Relaxed point defects in La2AlRuO6 (P21/c)

Each is one defect in a periodic cell, named by the atoms that it adds and removes. Nearby atoms may have rearranged, and its site needn't be the most stable one. Unless it was free, the lattice is the bulk crystal's, which may come from another functional.

One O vacancy (Al8La16O47Ru8, net moment 8 μB), relaxed in r2SCAN:
79
Lattice="-0.1815 0 10.867 7.764 -5.4967 5.3209 15.3466 0 21.5088" pbc="T T T"
O 3.639 -1.071 4.262
Ru 3.848 -2.746 5.362
La 1.853 -0.028 5.501
O 7.511 -4.137 6.663
O 3.403 -1.622 6.979
La 5.836 -2.737 7.962
O 5.864 -0.35 8.042
Ru 3.804 -0.004 8.108
O 7.458 -4.115 9.374
O 3.473 -1.089 9.741
O 9.546 -3.108 10.711
Ru 3.752 -2.738 10.803
Al 7.685 -2.749 10.751
O 5.812 -2.376 10.784
O 7.426 -4.112 12.1
O 7.907 -1.38 12.124
O 3.423 -1.549 12.386
O 5.759 -0.232 13.314
La 5.757 -2.713 13.357
Al 7.643 -5.475 13.454
O 9.501 -5.135 13.471
La 9.538 -2.738 13.586
O 11.876 -3.928 14.624
O 7.393 -4.115 14.826
O 7.757 -1.376 14.822
O 11.278 -1.156 15.076
La 13.531 -5.453 16.014
La 5.667 -0.008 16.076
O 9.456 -3.088 16.167
Al 7.576 -2.749 16.196
O 5.719 -2.418 16.244
La 9.425 -5.494 16.254
Ru 11.533 -2.938 16.314
La 9.527 -0.035 16.258
O 15.319 -4.109 17.431
O 7.813 -1.379 17.549
O 11.227 -1.681 17.804
Ru 11.478 -5.313 18.638
La 13.573 -2.707 18.738
Al 15.412 -5.485 18.779
O 13.546 -0.319 18.807
Ru 11.476 -0.003 18.843
O 9.407 -5.165 18.882
La 9.439 -2.753 18.997
O 11.738 -3.81 19.879
O 15.14 -4.133 20.145
O 7.74 -1.359 20.273
O 11.106 -1.059 20.508
O 17.222 -3.104 21.483
Al 15.352 -2.765 21.523
Ru 11.429 -2.748 21.537
O 13.49 -2.39 21.513
O 11.755 -4.389 22.657
O 15.085 -4.126 22.858
O 15.562 -1.394 22.88
O 11.08 -1.704 23.209
La 13.387 -2.777 24.136
Al 15.311 -5.486 24.217
O 17.176 -5.124 24.208
O 13.44 -0.367 24.204
Al 15.293 -0.002 24.219
La 17.242 -2.703 24.302
Ru 11.39 -0.027 24.284
O 19.609 -3.844 25.228
O 15.041 -4.117 25.581
O 15.467 -1.364 25.594
La 21.199 -5.474 26.737
O 17.14 -3.049 26.836
La 13.355 -0.029 26.846
Al 15.275 -2.745 26.942
La 17.135 -5.481 27.022
O 13.397 -2.479 27.067
O 19.412 -4.386 27.984
O 15.481 -1.365 28.305
O 17.096 -5.196 29.719
La 17.115 -2.761 29.754
O 19.505 -3.876 30.698
O 15.412 -1.388 31.012
O 19.395 -4.395 33.39
